Relaxed structures from a DFT study of these cases:
- a Ge dangling bond (backed by two Si and one Ge) with added H near the interface of SiO2 on relaxed Si0.25Ge0.75(001)
- a Ge dangling bond (backed by two Si and one Ge) near the interface of SiO2 on relaxed Si0.25Ge0.75(001)

They can include metastable forms and reference structures, such as a clean host or a free molecule. Learned potentials proposed many of the starting structures, and made any amorphous part.

A periodic cell (Ge70H5O72Si66, charge -1), relaxed in r2SCAN:
213
Lattice="11.2212 0 0 0 11.2212 0 0.0683 0.5976 30.4881" pbc="T T T"
O 10.596 5.534 0.082
O 11.159 0.296 0.325
O 5.392 9.288 0.435
O 3.589 11.115 0.43
Ge 6.692 1.164 0.492
Ge 1.696 7.405 0.478
Si 4.829 4.808 0.7
Si 6.713 6.372 0.693
Si 0.986 1.465 0.807
Si 10.107 10.35 0.809
Si 9.656 4.47 0.882
Si 5.923 8.354 1.683
Si 2.779 0.363 1.815
Ge 5.693 2.927 1.925
Ge 2.942 5.798 1.858
Ge 8.363 0.158 2.002
Ge 0.124 8.63 1.952
Ge 11.067 3.011 2.103
Ge 8.329 5.734 2.306
Ge 4.193 1.59 3.323
Ge 1.482 4.388 3.314
Ge 4.361 7.246 3.252
Ge 7.066 9.804 3.307
Ge 1.615 10.005 3.304
Ge 9.885 7.251 3.408
Ge 9.73 1.545 3.496
Ge 7.045 4.172 3.582
Ge 0.065 0.108 4.74
Si 2.978 8.603 4.699
Ge 5.612 11.294 4.685
Si 2.848 2.994 4.752
Ge 5.6 5.728 4.78
Ge 0.059 5.764 4.76
Si 8.497 8.597 4.81
Si 8.465 2.89 4.956
Ge 1.457 1.577 6.128
Ge 1.542 7.209 6.061
Ge 7.088 7.155 6.138
Si 4.25 9.959 6.148
Ge 7.015 1.473 6.194
Si 9.883 4.329 6.152
Si 4.201 4.352 6.167
Si 9.876 9.955 6.163
Ge 8.479 5.681 7.494
Ge 0.117 8.568 7.471
Ge 5.655 8.584 7.537
Ge 2.859 11.363 7.538
Ge 0.046 2.968 7.559
Ge 5.603 2.957 7.553
Ge 2.842 5.762 7.55
Ge 8.483 11.322 7.583
Ge 10.061 6.981 8.77
Ge 4.194 1.591 9.015
Ge 9.843 1.576 8.99
Ge 1.48 4.326 8.991
Ge 7.06 4.342 8.979
Ge 4.228 7.196 8.972
Ge 1.45 9.963 8.988
Ge 6.999 10.007 9.005
H 9.105 7.951 9.774
Si 2.854 2.992 10.394
Si 8.463 2.972 10.383
Ge 0.052 5.678 10.376
Ge 5.614 5.761 10.381
Si 2.856 8.591 10.389
Ge 5.614 11.399 10.407
Ge 11.233 11.369 10.412
Si 8.115 8.893 10.713
Ge 1.436 7.164 11.742
Ge 1.446 1.621 11.793
Ge 7.074 1.605 11.796
Si 9.815 4.341 11.767
Si 4.202 4.384 11.771
Si 4.231 9.969 11.76
Si 9.777 10.046 11.817
Ge 6.938 7.202 11.852
Ge 8.413 5.742 13.139
Ge 11.163 8.557 13.076
Ge 2.885 11.393 13.147
Ge 11.225 3.026 13.222
Ge 5.646 3.072 13.162
Ge 2.812 5.734 13.207
Ge 5.523 8.585 13.242
Ge 8.476 11.426 13.241
Ge 1.367 9.97 14.424
Ge 4.323 1.62 14.576
Ge 9.819 7.109 14.553
Ge 7.064 9.939 14.58
Ge 9.823 1.656 14.685
Ge 1.433 4.361 14.73
Ge 6.982 4.486 14.687
Ge 4.087 7.208 14.682
Si 8.486 8.545 15.933
Si 2.62 8.614 15.946
Si 8.411 3.075 16.017
Ge 0.065 11.366 15.965
Ge 5.742 11.384 16.004
Si 2.868 2.884 16.051
Ge 11.227 5.846 16.141
Ge 5.542 5.936 16.155
Ge 3.755 10.385 17.042
Si 2.027 0.867 17.133
Si 10.281 9.528 17.115
Si 7.198 1.579 17.34
Si 0.8 7.867 17.274
Si 4.253 4.307 17.391
Si 7.044 7.407 17.437
Ge 9.884 4.257 17.512
H 10.896 3.207 17.998
O 8.4 0.928 18.298
O 7.725 6.32 18.435
Si 5.537 2.686 18.549
O 3.287 5.085 18.525
O 6.475 8.579 18.467
H 3.953 10.035 18.514
O 9.858 9.95 18.66
O 1.846 0.819 18.8
O 1.008 7.737 18.927
O 4.355 1.632 19.005
Si 8.877 5.543 19.255
Si 8.987 11.104 19.381
Si 2.913 1.602 19.732
O 0.883 5.248 19.683
Si 2.368 4.636 19.781
O 9.936 6.646 19.826
O 2.251 3.054 19.883
O 6.231 3.188 19.931
Si 0.32 6.736 19.993
Si 6.642 9.182 19.96
O 7.688 10.406 20.065
O 9.961 0.629 20.468
O 8.154 4.858 20.549
O 5.2 9.708 20.516
Si 6.71 4.28 20.997
O 7.138 8.023 21.004
O 5.576 5.434 21.053
O 3.175 1 21.196
O 2.975 5.125 21.189
O 3.957 7.516 21.271
O 0.687 7.19 21.498
Si 4.217 5.984 21.714
Si 4.409 8.993 21.744
Si 10.55 11.464 21.936
O 10.047 9.945 22.15
O 3.116 9.827 22.216
O 0.938 11.451 22.196
O 6.852 3.509 22.4
Si 2.547 11.344 22.383
Si 6.93 7.992 22.612
O 5.525 8.77 22.931
O 9.894 1.232 23.027
Si 0.513 6.919 23.075
O 6.91 6.473 23.155
O 4.229 5.847 23.327
O 11.033 5.493 23.372
O 8.138 8.684 23.386
Si 9.66 9.149 23.489
O 10.746 8.003 23.733
O 3.092 0.646 23.817
O 1.933 7.012 23.828
Si 6.572 3.058 23.916
O 5.188 2.244 24.056
O 9.85 3.462 24.336
O 7.714 2.007 24.362
Si 9.326 1.957 24.351
Si 3.214 6.31 24.503
Si 10.151 4.997 24.633
Si 7.189 5.927 24.659
O 6.582 4.425 24.808
O 8.791 5.849 24.837
O 9.675 10.102 24.757
Si 4.086 1.382 24.866
O 2.797 5.006 25.345
O 3.938 7.383 25.463
O 9.819 1.233 25.716
O 3.193 2.433 25.697
O 6.541 6.997 25.702
O 4.782 11.582 25.932
O 11.005 5.13 25.99
Si 10.24 10.918 25.99
O 0.634 10.792 26.092
Si 3.234 3.875 26.404
Si 5.209 7.592 26.445
O 5.247 9.161 26.863
O 4.681 4.195 27.04
Si 4.531 10.586 27.204
O 9.604 10.28 27.335
O 2.923 10.424 27.341
Si 1.445 11.023 27.483
O 2.219 3.844 27.634
Si 10.764 5.065 27.58
O 1.36 1.373 27.804
O 5.038 6.707 27.791
O 9.257 5.564 27.918
O 10.971 3.543 28.139
Si 5.269 5.15 28.201
O 6.831 4.744 28.304
O 0.614 6.082 28.258
Si 1.207 2.86 28.393
O 0.661 10.213 28.645
O 5.05 11.174 28.637
Si 10.324 9.73 28.677
O 10.371 8.132 28.844
Si 8.103 5.412 29.039
Si 0.21 7.063 29.493
O 4.55 4.936 29.631
H 7.436 2.306 29.726
O 7.576 6.816 29.7
O 9.517 10.364 29.914
O 1.589 2.83 29.951
O 8.696 4.454 30.223
Si 5.117 11.337 30.281
H 2.757 9.026 30.416

A periodic cell (Ge70H5O72Si66, charge -1), relaxed in r2SCAN:
213
Lattice="11.2212 0 0 0 11.2212 0 0.0683 0.5976 30.4881" pbc="T T T"
O 10.572 5.551 0.097
O 11.134 0.312 0.338
O 3.57 11.12 0.436
Ge 6.675 1.171 0.507
Ge 1.674 7.419 0.492
O 5.371 9.292 0.452
Si 4.802 4.816 0.706
Si 6.682 6.377 0.717
Si 0.967 1.477 0.811
Si 10.082 10.368 0.824
Si 9.635 4.484 0.893
Si 5.885 8.364 1.712
Si 2.758 0.372 1.82
Ge 5.67 2.938 1.929
Ge 2.917 5.807 1.868
Ge 8.345 0.177 2.032
Ge 0.095 8.642 1.962
Ge 11.053 3.028 2.107
Ge 8.306 5.743 2.317
Ge 4.17 1.606 3.321
Ge 1.466 4.4 3.324
Ge 4.304 7.26 3.285
Ge 7.045 9.808 3.319
Ge 1.579 10.022 3.316
Ge 9.855 7.265 3.418
Ge 9.711 1.586 3.519
Ge 7.014 4.188 3.594
Si 2.916 8.623 4.743
Ge 5.585 11.307 4.669
Ge 0.035 0.128 4.756
Si 2.83 3.003 4.76
Ge 5.573 5.744 4.798
Ge 0.036 5.777 4.757
Si 8.468 8.597 4.829
Si 8.445 2.934 4.989
Ge 1.438 1.591 6.141
Ge 1.465 7.218 6.109
Si 4.231 9.987 6.143
Ge 6.998 1.47 6.175
Si 4.178 4.36 6.18
Si 9.881 4.376 6.189
Ge 7.059 7.159 6.166
Si 9.849 9.967 6.176
Ge 2.845 0.152 7.549
Ge 5.588 2.925 7.543
Ge 5.614 8.604 7.534
Ge 0.03 2.978 7.572
Ge 8.473 5.74 7.573
Ge 2.796 5.767 7.557
Ge 0.022 8.579 7.565
Ge 8.454 11.331 7.588
Ge 7.099 4.247 8.946
Ge 4.148 7.246 8.944
Ge 4.19 1.581 9.024
Ge 9.85 1.556 8.995
Ge 1.442 4.345 9.015
Ge 9.82 7.186 9.013
Ge 7.043 9.939 9.01
Ge 1.439 9.974 9.002
H 6.875 6.963 9.094
Ge 5.895 6.026 10.097
Si 8.483 2.929 10.388
Si 2.892 3.045 10.429
Ge 11.217 5.738 10.402
Si 2.821 8.595 10.401
Si 8.44 8.593 10.413
Ge 0.041 11.386 10.419
Ge 5.636 11.378 10.404
Si 4.324 4.5 11.653
Si 9.816 9.971 11.736
Ge 1.488 1.637 11.782
Ge 7.073 1.598 11.804
Si 9.816 4.326 11.776
Ge 1.446 7.149 11.774
Ge 7.064 7.227 11.848
Si 4.235 9.96 11.759
Ge 5.627 3.094 13.114
Ge 11.178 8.547 13.092
Ge 2.91 11.399 13.148
Ge 0.031 3.016 13.213
Ge 2.861 5.69 13.164
Ge 8.429 5.719 13.171
Ge 5.574 8.582 13.224
Ge 8.485 11.366 13.186
Ge 1.394 9.963 14.415
Ge 4.352 1.63 14.562
Ge 9.844 1.607 14.628
Ge 9.842 7.09 14.567
Ge 4.118 7.179 14.635
Ge 7.084 9.932 14.593
Ge 1.463 4.361 14.716
Ge 6.985 4.446 14.677
Si 8.507 8.529 15.938
Si 2.66 8.599 15.92
Si 2.885 2.879 16.038
Si 8.425 3.021 15.982
Ge 0.082 11.351 15.951
Ge 5.759 11.386 15.999
Ge 11.254 5.824 16.142
Ge 5.561 5.923 16.138
Ge 3.772 10.378 17.025
Si 2.042 0.867 17.118
Si 10.312 9.515 17.111
Si 7.219 1.559 17.343
Si 0.835 7.841 17.263
Si 4.267 4.301 17.383
Si 7.054 7.39 17.428
Ge 9.899 4.216 17.479
H 10.911 3.174 17.983
O 8.421 0.91 18.298
O 7.731 6.288 18.411
Si 5.554 2.676 18.542
O 3.305 5.075 18.523
O 6.483 8.553 18.465
H 3.968 10.031 18.498
O 9.897 9.942 18.658
O 1.859 0.814 18.785
O 1.03 7.715 18.919
O 4.369 1.618 18.982
Si 8.884 5.506 19.225
Si 9.012 11.085 19.378
Si 2.932 1.588 19.718
O 0.897 5.225 19.676
Si 2.385 4.624 19.776
O 9.946 6.613 19.785
O 2.277 3.042 19.884
O 6.22 3.171 19.94
Si 0.327 6.713 19.975
Si 6.656 9.163 19.954
O 7.714 10.378 20.053
O 9.972 0.62 20.47
O 8.161 4.832 20.526
O 5.216 9.699 20.51
Si 6.716 4.269 20.992
O 5.588 5.429 21.05
O 7.147 8.005 21.003
O 3.195 0.98 21.18
O 2.985 5.122 21.184
O 3.97 7.511 21.271
O 0.668 7.171 21.486
Si 4.229 5.978 21.711
Si 4.423 8.989 21.74
Si 10.563 11.466 21.939
O 3.129 9.821 22.215
O 10.056 9.95 22.162
O 0.952 11.451 22.19
O 6.861 3.511 22.402
Si 2.561 11.339 22.375
Si 6.939 7.983 22.61
O 5.538 8.77 22.928
O 9.912 1.24 23.03
Si 0.51 6.912 23.066
O 6.908 6.467 23.159
O 4.236 5.837 23.325
O 11.025 5.493 23.38
O 8.15 8.671 23.381
Si 9.667 9.147 23.495
O 10.76 8.005 23.734
O 3.1 0.647 23.809
O 1.938 7.001 23.803
Si 6.576 3.057 23.917
O 5.193 2.241 24.062
O 7.72 2.005 24.357
Si 9.332 1.958 24.354
O 9.852 3.465 24.356
Si 3.214 6.306 24.492
Si 10.144 5.003 24.645
Si 7.182 5.926 24.666
O 6.581 4.422 24.814
O 8.784 5.853 24.846
O 9.667 10.091 24.77
Si 4.084 1.384 24.868
O 2.794 5.009 25.343
O 3.93 7.388 25.45
O 9.818 1.229 25.718
O 3.185 2.436 25.692
O 6.529 6.996 25.706
O 4.769 11.585 25.942
O 10.992 5.149 26.005
Si 10.23 10.914 25.998
O 0.623 10.781 26.105
Si 3.22 3.876 26.403
Si 5.193 7.595 26.442
O 5.228 9.163 26.866
O 4.664 4.193 27.051
Si 4.517 10.59 27.214
O 9.587 10.291 27.347
O 2.909 10.435 27.361
Si 1.428 11.03 27.497
O 2.196 3.848 27.626
Si 10.742 5.084 27.594
O 1.332 1.383 27.802
O 5.012 6.711 27.786
O 9.236 5.586 27.934
O 10.949 3.56 28.149
Si 5.246 5.158 28.206
O 6.811 4.76 28.314
O 0.593 6.098 28.274
Si 1.184 2.87 28.394
O 5.042 11.173 28.649
Si 10.303 9.749 28.694
O 0.641 10.229 28.664
O 10.348 8.151 28.865
Si 8.078 5.432 29.053
Si 0.187 7.08 29.508
O 4.525 4.949 29.636
H 7.423 2.309 29.742
O 7.54 6.832 29.718
O 9.491 10.388 29.927
O 1.57 2.837 29.952
O 8.673 4.472 30.234
Si 5.1 11.34 30.292
H 2.739 9.038 30.433

A periodic cell (Ge70H5O72Si66, charge -1), relaxed in r2SCAN:
213
Lattice="11.2212 0 0 0 11.2212 0 0.0683 0.5976 30.4881" pbc="T T T"
O 10.569 5.558 0.09
O 11.133 0.32 0.322
O 5.376 9.287 0.436
O 3.571 11.114 0.439
Ge 6.674 1.179 0.503
Ge 1.675 7.428 0.487
Si 4.81 4.81 0.7
Si 6.689 6.369 0.71
Si 0.967 1.482 0.807
Si 10.084 10.378 0.819
Si 9.637 4.486 0.887
Si 5.893 8.357 1.693
Si 2.754 0.374 1.817
Ge 5.665 2.935 1.937
Ge 2.928 5.812 1.851
Ge 8.349 0.191 2.025
Ge 0.098 8.652 1.96
Ge 11.055 3.034 2.103
Ge 8.314 5.746 2.317
Ge 4.17 1.588 3.324
Ge 1.482 4.405 3.298
Ge 4.309 7.262 3.277
Ge 7.057 9.796 3.284
Ge 1.579 10.031 3.319
Ge 9.875 7.261 3.417
Ge 9.706 1.605 3.522
Ge 7.022 4.186 3.592
Ge 5.593 11.264 4.641
Si 2.83 3.007 4.741
Ge 0.056 5.76 4.747
Si 2.914 8.618 4.743
Ge 0.036 0.144 4.755
Ge 5.574 5.748 4.79
Si 8.484 8.616 4.806
Si 8.435 2.938 5.013
Ge 6.965 1.456 6.146
Ge 1.44 1.612 6.14
Ge 1.468 7.22 6.109
Ge 7.049 7.205 6.137
Si 4.226 9.975 6.145
Si 4.157 4.375 6.164
Si 9.863 4.399 6.189
Si 9.849 9.982 6.175
Ge 2.853 0.164 7.539
Ge 5.559 2.943 7.506
Ge 8.486 5.832 7.533
Ge 5.623 8.613 7.545
Ge 8.462 0.149 7.575
Ge 11.229 2.985 7.57
Ge 2.808 5.781 7.561
Ge 0.034 8.597 7.551
Ge 7.716 3.69 8.324
Ge 9.87 1.548 9.022
Ge 4.207 1.589 9.014
Ge 1.434 4.355 8.998
Ge 4.189 7.23 8.974
Ge 9.834 7.213 9.01
Ge 1.472 9.964 8.992
Ge 7.063 9.963 8.994
H 6.346 4.934 9.567
Si 8.517 2.938 10.417
Si 2.838 3.001 10.403
Ge 11.21 5.737 10.401
Si 2.85 8.598 10.391
Si 8.434 8.597 10.398
Ge 0.059 11.334 10.411
Ge 5.647 11.388 10.403
Ge 5.489 5.85 10.468
Si 9.813 9.959 11.748
Ge 1.465 1.602 11.797
Ge 7.083 1.615 11.802
Si 9.821 4.33 11.796
Si 4.163 4.378 11.809
Ge 1.442 7.161 11.757
Ge 7.025 7.206 11.786
Si 4.241 9.974 11.756
Ge 8.414 5.731 13.146
Ge 11.174 8.543 13.097
Ge 0.03 3.013 13.223
Ge 5.643 3.068 13.165
Ge 2.791 5.722 13.234
Ge 5.589 8.591 13.202
Ge 2.909 11.394 13.157
Ge 8.479 11.367 13.186
Ge 1.387 9.963 14.42
Ge 4.337 1.616 14.589
Ge 9.838 1.607 14.631
Ge 9.826 7.09 14.561
Ge 4.132 7.197 14.637
Ge 7.085 9.93 14.594
Ge 6.989 4.47 14.686
Ge 1.434 4.342 14.755
Si 8.505 8.531 15.943
Si 2.659 8.603 15.923
Si 8.421 3.025 15.984
Ge 0.08 11.355 15.957
Ge 5.755 11.374 16.009
Si 2.883 2.881 16.064
Ge 11.225 5.818 16.148
Ge 5.557 5.932 16.149
Ge 3.764 10.377 17.039
Si 2.037 0.867 17.134
Si 10.309 9.518 17.114
Si 7.212 1.559 17.343
Si 0.83 7.838 17.259
Si 4.265 4.31 17.397
Si 7.054 7.397 17.436
Ge 9.886 4.213 17.498
H 10.903 3.173 17.993
O 8.419 0.917 18.297
O 7.723 6.29 18.418
Si 5.554 2.682 18.547
O 3.3 5.086 18.53
O 6.485 8.564 18.469
H 3.96 10.023 18.51
O 9.892 9.946 18.659
O 1.859 0.815 18.8
O 1.028 7.714 18.913
O 4.369 1.626 18.993
Si 8.877 5.514 19.238
Si 9.01 11.093 19.379
Si 2.931 1.596 19.729
O 0.889 5.229 19.679
Si 2.379 4.632 19.783
O 9.942 6.625 19.784
O 2.275 3.049 19.886
O 6.241 3.176 19.934
Si 0.323 6.719 19.977
Si 6.656 9.172 19.96
O 7.712 10.389 20.057
O 9.973 0.628 20.468
O 8.16 4.849 20.544
O 5.216 9.707 20.513
Si 6.715 4.274 20.998
O 5.579 5.426 21.046
O 7.147 8.013 21.004
O 3.196 0.993 21.192
O 2.976 5.132 21.191
O 3.972 7.516 21.269
O 0.667 7.182 21.484
Si 4.225 5.983 21.713
Si 4.422 8.995 21.742
Si 10.562 11.473 21.939
O 3.127 9.826 22.212
O 10.052 9.958 22.16
O 0.951 11.455 22.189
O 6.853 3.51 22.404
Si 2.56 11.343 22.38
Si 6.938 7.988 22.613
O 5.537 8.775 22.929
O 9.913 1.249 23.028
Si 0.51 6.921 23.066
O 6.908 6.471 23.157
O 4.237 5.845 23.326
O 11.024 5.502 23.375
O 8.149 8.678 23.383
Si 9.667 9.155 23.495
O 10.761 8.015 23.732
O 3.099 0.646 23.815
O 1.939 7.008 23.8
Si 6.574 3.059 23.921
O 5.193 2.243 24.065
O 7.721 2.009 24.356
Si 9.334 1.966 24.353
O 9.851 3.473 24.351
Si 3.213 6.313 24.494
Si 10.146 5.011 24.643
Si 7.183 5.931 24.665
O 6.583 4.426 24.812
O 8.784 5.861 24.843
O 9.668 10.102 24.766
Si 4.084 1.387 24.872
O 2.793 5.013 25.34
O 3.929 7.394 25.451
O 9.822 1.239 25.716
O 3.183 2.441 25.69
O 6.528 7.003 25.702
O 4.771 11.588 25.943
O 10.997 5.157 25.999
Si 10.232 10.922 25.998
O 0.625 10.789 26.103
Si 3.222 3.881 26.401
Si 5.193 7.599 26.444
O 5.23 9.166 26.867
O 4.669 4.196 27.041
Si 4.517 10.593 27.216
O 9.588 10.298 27.344
O 2.909 10.435 27.356
Si 1.43 11.035 27.495
O 2.201 3.855 27.625
Si 10.748 5.088 27.589
O 1.341 1.389 27.8
O 5.014 6.711 27.784
O 9.241 5.589 27.925
O 10.954 3.564 28.14
Si 5.253 5.156 28.2
O 6.818 4.761 28.3
O 0.597 6.103 28.271
Si 1.189 2.875 28.392
O 5.039 11.181 28.648
Si 10.303 9.754 28.692
O 0.641 10.236 28.66
O 10.35 8.155 28.855
Si 8.083 5.433 29.045
Si 0.188 7.086 29.504
O 4.535 4.94 29.629
H 7.409 2.322 29.733
O 7.544 6.832 29.709
O 1.572 2.845 29.949
O 9.491 10.39 29.925
O 8.677 4.473 30.226
Si 5.102 11.342 30.293
H 2.737 9.045 30.42

A periodic cell (Ge70H5O72Si66, charge -1), relaxed in r2SCAN:
213
Lattice="11.2212 0 0 0 11.2212 0 0.0683 0.5976 30.4881" pbc="T T T"
O 10.595 5.54 0.079
O 11.15 0.32 0.33
O 5.381 9.292 0.441
O 3.579 11.117 0.417
Ge 6.691 1.167 0.492
Ge 1.692 7.417 0.47
Si 4.813 4.811 0.698
Si 6.693 6.375 0.706
Si 0.984 1.483 0.81
Si 10.099 10.374 0.813
Si 9.649 4.481 0.877
Si 5.897 8.363 1.699
Si 2.775 0.367 1.806
Ge 5.687 2.932 1.914
Ge 2.927 5.806 1.854
Ge 0.118 8.643 1.94
Ge 8.359 0.179 2.024
Ge 11.063 3.031 2.103
Ge 8.323 5.742 2.3
Ge 4.191 1.592 3.303
Ge 1.481 4.399 3.317
Ge 4.318 7.255 3.272
Ge 7.061 9.804 3.306
Ge 1.597 10.02 3.304
Ge 9.879 7.263 3.39
Ge 9.727 1.585 3.512
Ge 7.033 4.182 3.574
Ge 0.053 0.126 4.743
Si 2.848 2.986 4.737
Ge 0.05 5.782 4.746
Si 2.931 8.613 4.732
Ge 5.599 11.295 4.663
Ge 5.589 5.734 4.778
Si 8.502 8.599 4.803
Si 8.454 2.93 4.98
Ge 1.462 1.581 6.127
Si 4.197 4.336 6.148
Ge 1.476 7.219 6.101
Ge 7.097 7.151 6.12
Si 4.244 9.974 6.137
Ge 7.011 1.462 6.165
Si 9.896 4.372 6.175
Si 9.873 9.962 6.164
Ge 5.607 2.924 7.523
Ge 2.823 5.744 7.505
Ge 8.509 5.752 7.545
Ge 5.667 8.593 7.488
Ge 2.848 11.356 7.549
Ge 0.053 2.976 7.559
Ge 0.055 8.601 7.561
Ge 8.475 11.326 7.571
Ge 7.166 4.23 8.894
Ge 4.197 7.22 8.854
Ge 4.213 1.568 9.002
Ge 9.868 1.552 8.975
Ge 1.454 4.363 8.995
Ge 9.851 7.193 8.991
Ge 7.056 9.941 8.992
Ge 1.467 9.963 9.042
H 6.27 5.103 9.805
Si 8.517 2.926 10.368
Si 2.852 2.989 10.39
Ge 11.228 5.743 10.401
Si 2.906 8.535 10.394
Si 8.451 8.582 10.38
Ge 0.024 11.373 10.406
Ge 5.635 11.364 10.404
Ge 4.918 6.449 11.003
Si 9.804 9.965 11.738
Ge 1.46 1.613 11.793
Ge 7.092 1.588 11.776
Si 4.165 4.35 11.806
Si 9.838 4.313 11.766
Ge 1.47 7.147 11.767
Ge 7.068 7.218 11.802
Si 4.251 9.934 11.763
Ge 5.658 3.048 13.14
Ge 8.44 5.71 13.127
Ge 11.178 8.538 13.077
Ge 2.917 11.386 13.131
Ge 11.247 3.008 13.224
Ge 5.624 8.603 13.226
Ge 8.477 11.357 13.19
Ge 2.778 5.675 13.255
Ge 1.396 9.957 14.406
Ge 4.329 1.619 14.576
Ge 9.839 1.599 14.627
Ge 9.823 7.098 14.553
Ge 4.135 7.186 14.618
Ge 7.076 9.957 14.634
Ge 6.993 4.465 14.666
Ge 1.402 4.346 14.787
Si 8.507 8.542 15.943
Si 2.666 8.59 15.911
Ge 0.085 11.345 15.946
Si 8.419 3.026 15.975
Ge 5.742 11.406 16.027
Si 2.865 2.873 16.059
Ge 5.559 5.928 16.137
Ge 11.202 5.831 16.163
Ge 3.761 10.37 17.034
Si 2.038 0.855 17.13
Si 10.317 9.512 17.111
Si 7.21 1.579 17.349
Si 0.834 7.841 17.259
Si 4.261 4.303 17.38
Si 7.053 7.398 17.43
Ge 9.87 4.218 17.496
H 10.895 3.184 17.99
O 8.418 0.918 18.288
O 7.721 6.301 18.426
Si 5.548 2.686 18.549
O 3.308 5.088 18.518
O 6.476 8.562 18.464
H 3.952 10.009 18.505
O 9.894 9.948 18.654
O 1.861 0.805 18.798
O 1.032 7.716 18.916
O 4.373 1.618 18.993
Si 8.872 5.515 19.238
Si 9.008 11.093 19.369
Si 2.931 1.593 19.721
O 0.894 5.227 19.667
Si 2.385 4.63 19.767
O 9.946 6.617 19.788
O 2.275 3.048 19.861
O 6.206 3.196 19.945
Si 0.328 6.714 19.971
Si 6.651 9.174 19.953
O 7.707 10.39 20.045
O 9.968 0.626 20.463
O 8.155 4.848 20.545
O 5.212 9.709 20.51
Si 6.706 4.288 21
O 7.145 8.021 21.004
O 5.585 5.455 21.053
O 3.186 1.005 21.193
O 2.984 5.122 21.178
O 3.95 7.522 21.262
O 0.676 7.165 21.483
Si 4.218 5.991 21.705
Si 4.412 8.997 21.735
Si 10.554 11.467 21.932
O 10.055 9.947 22.149
O 3.12 9.834 22.208
O 0.942 11.46 22.191
O 6.843 3.521 22.405
Si 2.552 11.35 22.376
Si 6.931 7.997 22.611
O 5.522 8.77 22.925
O 9.892 1.233 23.024
Si 0.505 6.906 23.061
O 6.914 6.48 23.16
O 4.227 5.854 23.318
O 11.03 5.481 23.372
O 8.132 8.704 23.385
Si 9.661 9.149 23.484
O 10.733 7.987 23.713
O 3.091 0.651 23.814
O 1.924 7.007 23.815
Si 6.565 3.066 23.92
O 5.178 2.259 24.067
Si 9.316 1.956 24.345
O 9.834 3.462 24.339
O 7.704 2.005 24.353
Si 3.208 6.311 24.491
Si 10.142 4.996 24.634
Si 7.187 5.933 24.664
O 6.582 4.431 24.814
O 8.789 5.856 24.842
O 9.697 10.09 24.76
Si 4.077 1.388 24.869
O 2.796 5.005 25.334
O 3.928 7.386 25.454
O 9.805 1.23 25.711
O 3.177 2.431 25.704
O 6.533 7.003 25.704
O 4.773 11.587 25.934
O 10.994 5.127 25.994
Si 10.238 10.921 25.992
O 0.632 10.808 26.105
Si 3.221 3.878 26.401
Si 5.195 7.596 26.44
O 5.229 9.164 26.862
O 4.668 4.194 27.042
Si 4.523 10.593 27.207
O 9.596 10.288 27.337
O 2.916 10.445 27.363
Si 1.436 11.041 27.499
O 2.202 3.86 27.628
Si 10.748 5.084 27.583
O 1.341 1.391 27.821
O 5.019 6.711 27.785
O 9.242 5.588 27.922
O 10.958 3.569 28.159
Si 5.253 5.156 28.199
O 0.597 6.112 28.247
O 6.818 4.757 28.304
Si 1.195 2.881 28.401
O 5.058 11.176 28.638
Si 10.309 9.751 28.687
O 0.648 10.228 28.657
O 10.349 8.155 28.869
Si 8.085 5.43 29.041
Si 0.198 7.081 29.492
O 4.535 4.945 29.629
H 7.442 2.301 29.727
O 7.548 6.83 29.706
O 9.5 10.4 29.918
O 1.586 2.854 29.958
O 8.683 4.471 30.221
Si 5.112 11.34 30.28
H 2.761 9.031 30.409
